Relaxed structures: Ca2CdAsBi

Films of Ca2CdAsBi with (100) faces were cut to different thicknesses. Each has the bulk's composition, and bare surfaces. Indices refer to the conventional cell of the ordered crystal (Cmc21). The in-plane lattice was held at the bulk's, and all atoms relaxed.

Ca2CdAsBi (Cmc21), relaxed in PBEsol:
{"group": "Cmc2_1", "cell": {"a": 4.471, "b": 16.25, "c": 7.586}, "sites": [["As", "4a", 0, 0.176, 0.2763], ["Bi", "4a", 0, 0.4179, 0.2841], ["Ca", "4a", 0, 0.032, 0.5007], ["Ca", "4a", 0, 0.221, 0.9024], ["Cd", "4a", 0, 0.4047, 0.6766]]}

Ca2CdAsBi (Cmc21), relaxed in r2SCAN:
{"group": "Cmc2_1", "cell": {"a": 4.486, "b": 16.595, "c": 7.703}, "sites": [["As", "4a", 0, 0.1775, 0.2741], ["Bi", "4a", 0, 0.4229, 0.2904], ["Ca", "4a", 0, 0.036, 0.5014], ["Ca", "4a", 0, 0.2174, 0.897], ["Cd", "4a", 0, 0.4032, 0.6771]]}

The (100) surface of Ca2CdAsBi (Cmc21), 4.5 Å film, relaxed in HSE06:
20
Lattice="16.6291 0 0 0 7.7241 0 0 0 15.2353" pbc="T T F"
Cd 1.146 2.684 6.167
Cd 15.483 6.546 6.167
Bi 14.939 1.828 6.267
Bi 1.69 5.69 6.267
Ca 8.434 0.098 6.73
As 10.553 1.978 6.674
Ca 8.195 3.961 6.73
As 6.076 5.84 6.674
Ca 4.117 0.054 7.458
Ca 12.512 3.916 7.458
Ca 12.431 0.054 7.777
Ca 4.198 3.916 7.777
Ca 0.119 0.098 8.506
Ca 16.51 3.961 8.506
As 2.239 1.978 8.562
As 14.39 5.84 8.562
Bi 6.625 1.828 8.968
Bi 10.004 5.69 8.968
Cd 9.46 2.684 9.068
Cd 7.169 6.546 9.068

The (100) surface of Ca2CdAsBi (Cmc21), 4.5 Å film, relaxed in PBEsol:
20
Lattice="16.25 0 0 0 7.5858 0 0 0 15.2353" pbc="T T F"
Bi 14.589 1.803 6.284
Cd 1.162 2.603 6.252
Bi 1.661 5.596 6.284
Cd 15.088 6.395 6.252
As 10.338 1.941 6.58
As 5.912 5.734 6.58
Ca 8.241 0.084 6.688
Ca 8.009 3.877 6.688
Ca 4.031 0.093 7.42
Ca 12.219 3.886 7.42
Ca 12.156 0.093 7.816
Ca 4.094 3.886 7.816
Ca 0.116 0.084 8.547
Ca 16.134 3.877 8.547
As 2.213 1.941 8.655
As 14.037 5.734 8.655
Bi 6.464 1.803 8.951
Cd 9.287 2.603 8.983
Bi 9.786 5.596 8.951
Cd 6.963 6.395 8.983

The (100) surface of Ca2CdAsBi (Cmc21), 4.5 Å film, relaxed in r2SCAN:
20
Lattice="16.5942 0 0 0 7.7031 0 0 0 15.2353" pbc="T T F"
Cd 1.15 2.679 6.201
Cd 15.444 6.531 6.201
Bi 14.904 1.831 6.294
Bi 1.69 5.682 6.294
Ca 8.419 0.089 6.714
As 10.537 1.964 6.651
Ca 8.175 3.941 6.714
As 6.058 5.816 6.651
Ca 4.112 0.06 7.445
Ca 12.482 3.911 7.445
Ca 12.409 0.06 7.791
Ca 4.185 3.911 7.791
Ca 0.122 0.089 8.522
Ca 16.472 3.941 8.522
As 2.24 1.964 8.584
As 14.355 5.816 8.584
Bi 6.607 1.831 8.941
Bi 9.987 5.682 8.941
Cd 9.447 2.679 9.034
Cd 7.147 6.531 9.034

The (100) surface of Ca2CdAsBi (Cmc21), 6.7 Å film, relaxed in HSE06:
30
Lattice="16.6291 0 0 0 7.7241 0 0 0 17.4707" pbc="T T F"
As 10.546 1.9 6.22
Bi 15.084 1.867 6.23
Bi 1.545 5.729 6.23
As 6.083 5.762 6.22
Cd 1.205 2.88 6.642
Ca 8.068 3.718 6.601
Cd 15.425 6.742 6.642
Ca 8.561 7.58 6.601
Ca 4.312 0.166 6.771
Ca 12.317 4.028 6.771
Ca 0.78 0.067 8.735
Ca 12.791 0.718 8.735
Bi 6.72 1.652 8.735
As 2.875 1.921 8.735
Cd 9.882 2.23 8.735
Ca 15.849 3.929 8.735
Ca 3.838 4.58 8.735
Bi 9.909 5.514 8.735
As 13.754 5.783 8.735
Cd 6.747 6.092 8.735
Ca 4.312 0.166 10.7
Ca 12.317 4.028 10.7
Cd 1.205 2.88 10.829
Cd 15.425 6.742 10.829
Ca 8.068 3.718 10.87
Ca 8.561 7.58 10.87
Bi 15.084 1.867 11.241
Bi 1.545 5.729 11.241
As 10.546 1.9 11.251
As 6.083 5.762 11.251

The (100) surface of Ca2CdAsBi (Cmc21), 6.7 Å film, relaxed in PBEsol:
30
Lattice="16.25 0 0 0 7.5858 0 0 0 17.4707" pbc="T T F"
As 10.35 1.846 6.249
As 5.9 5.639 6.249
Bi 14.732 1.831 6.252
Bi 1.518 5.624 6.252
Cd 1.218 2.787 6.632
Ca 7.894 3.648 6.608
Cd 15.032 6.58 6.632
Ca 8.356 7.441 6.608
Ca 4.158 0.178 6.765
Ca 12.092 3.971 6.765
Ca 0.65 0.114 8.735
Ca 12.475 0.726 8.735
Bi 6.536 1.637 8.735
As 2.81 1.886 8.735
Cd 9.651 2.21 8.735
Ca 15.6 3.907 8.735
Ca 3.775 4.519 8.735
Bi 9.714 5.43 8.735
As 13.44 5.679 8.735
Cd 6.599 6.003 8.735
Ca 4.158 0.178 10.706
Ca 12.092 3.971 10.706
Cd 1.218 2.787 10.839
Cd 15.032 6.58 10.839
Ca 7.894 3.648 10.863
Ca 8.356 7.441 10.863
As 10.35 1.846 11.222
Bi 14.732 1.831 11.218
Bi 1.518 5.624 11.218
As 5.9 5.639 11.222

The (100) surface of Ca2CdAsBi (Cmc21), 6.7 Å film, relaxed in r2SCAN:
30
Lattice="16.5942 0 0 0 7.7031 0 0 0 17.4707" pbc="T T F"
As 10.535 1.891 6.236
Bi 15.05 1.863 6.247
Bi 1.544 5.715 6.247
As 6.059 5.742 6.236
Cd 1.207 2.866 6.642
Ca 8.054 3.711 6.615
Cd 15.387 6.717 6.642
Ca 8.541 7.562 6.615
Ca 4.274 0.164 6.763
Ca 12.32 4.016 6.763
Ca 0.727 0.09 8.735
Ca 12.73 0.693 8.735
Bi 6.699 1.655 8.735
As 2.854 1.902 8.735
Cd 9.871 2.247 8.735
Ca 15.867 3.942 8.735
Ca 3.864 4.545 8.735
Bi 9.895 5.506 8.735
As 13.74 5.753 8.735
Cd 6.723 6.098 8.735
Ca 4.274 0.164 10.707
Ca 12.32 4.016 10.707
Cd 1.207 2.866 10.829
Cd 15.387 6.717 10.829
Ca 8.054 3.711 10.856
Ca 8.541 7.562 10.856
As 10.535 1.891 11.235
Bi 15.05 1.863 11.223
Bi 1.544 5.715 11.223
As 6.059 5.742 11.235

The (100) surface of Ca2CdAsBi (Cmc21), 8.9 Å film, relaxed in HSE06:
40
Lattice="16.6291 0 0 0 7.7241 0 0 0 19.706" pbc="T T F"
Bi 15.117 1.844 6.251
Bi 1.512 5.706 6.251
As 10.605 1.835 6.448
As 6.024 5.697 6.448
Cd 1.237 2.835 6.599
Cd 15.392 6.697 6.599
Ca 8.104 3.739 6.67
Ca 8.525 7.601 6.67
Ca 4.252 0.11 6.759
Ca 12.377 3.972 6.759
Ca 12.717 0.703 8.525
Ca 3.912 4.565 8.525
As 2.916 1.853 8.59
As 13.713 5.715 8.59
Ca 0.701 0.039 8.733
Ca 15.928 3.901 8.733
Bi 6.798 1.685 8.764
Bi 9.831 5.547 8.764
Cd 9.837 2.503 8.918
Cd 6.792 6.365 8.918
Cd 1.522 2.503 10.788
Cd 15.107 6.365 10.788
Bi 15.113 1.685 10.942
Bi 1.516 5.547 10.942
Ca 9.016 0.039 10.973
Ca 7.614 3.901 10.973
As 11.231 1.853 11.116
As 5.398 5.715 11.116
Ca 4.403 0.703 11.181
Ca 12.226 4.565 11.181
Ca 12.567 0.11 12.947
Ca 4.062 3.972 12.947
Ca 16.419 3.739 13.036
Ca 0.21 7.601 13.036
Cd 9.552 2.835 13.107
Cd 7.077 6.697 13.107
As 2.291 1.835 13.258
As 14.338 5.697 13.258
Bi 6.803 1.844 13.455
Bi 9.827 5.706 13.455

The (100) surface of Ca2CdAsBi (Cmc21), 8.9 Å film, relaxed in PBEsol:
40
Lattice="16.25 0 0 0 7.5858 0 0 0 19.706" pbc="T T F"
Bi 14.764 1.8 6.299
Bi 1.486 5.593 6.299
As 10.385 1.794 6.433
As 5.865 5.587 6.433
Cd 1.248 2.738 6.664
Ca 7.941 3.676 6.652
Cd 15.002 6.531 6.664
Ca 8.309 7.469 6.652
Ca 4.139 0.137 6.762
Ca 12.111 3.929 6.762
Ca 12.398 0.686 8.53
Ca 3.852 4.479 8.53
Bi 6.592 1.693 8.749
As 2.878 1.799 8.659
Bi 9.658 5.486 8.749
As 13.372 5.592 8.659
Ca 0.635 0.056 8.761
Ca 15.615 3.849 8.761
Cd 9.602 2.46 8.888
Cd 6.648 6.253 8.888
Cd 1.477 2.46 10.818
Cd 14.773 6.253 10.818
Ca 8.76 0.056 10.945
Ca 7.49 3.849 10.945
Bi 14.717 1.693 10.957
As 11.003 1.799 11.047
Bi 1.533 5.486 10.957
As 5.247 5.592 11.047
Ca 4.273 0.686 11.176
Ca 11.977 4.479 11.176
Ca 12.264 0.137 12.944
Ca 3.986 3.929 12.944
Cd 9.373 2.738 13.043
Cd 6.877 6.531 13.043
Ca 16.066 3.676 13.054
Ca 0.184 7.469 13.054
As 2.26 1.794 13.273
As 13.99 5.587 13.273
Bi 6.639 1.8 13.407
Bi 9.611 5.593 13.407

The (100) surface of Ca2CdAsBi (Cmc21), 8.9 Å film, relaxed in r2SCAN:
40
Lattice="16.5942 0 0 0 7.7031 0 0 0 19.706" pbc="T T F"
Bi 15.079 1.838 6.278
Bi 1.515 5.69 6.278
As 10.594 1.827 6.449
As 6.001 5.678 6.449
Cd 1.235 2.821 6.627
Cd 15.359 6.672 6.627
Ca 8.089 3.732 6.665
Ca 8.505 7.583 6.665
Ca 4.233 0.118 6.754
Ca 12.362 3.97 6.754
Ca 12.673 0.69 8.529
Ca 3.921 4.541 8.529
As 2.905 1.835 8.613
As 13.689 5.687 8.613
Ca 0.68 0.045 8.749
Ca 15.914 3.897 8.749
Bi 6.774 1.69 8.752
Bi 9.82 5.542 8.752
Cd 9.812 2.503 8.905
Cd 6.782 6.355 8.905
Cd 1.515 2.503 10.801
Cd 15.079 6.355 10.801
Ca 8.977 0.045 10.957
Bi 15.072 1.69 10.954
Ca 7.617 3.897 10.957
Bi 1.523 5.542 10.954
As 11.202 1.835 11.093
As 5.392 5.687 11.093
Ca 4.376 0.69 11.177
Ca 12.218 4.541 11.177
Ca 12.53 0.118 12.952
Ca 16.386 3.732 13.041
Ca 4.065 3.97 12.952
Ca 0.208 7.583 13.041
Cd 9.532 2.821 13.079
Cd 7.062 6.672 13.079
As 2.297 1.827 13.257
As 14.298 5.678 13.257
Bi 6.782 1.838 13.428
Bi 9.812 5.69 13.428
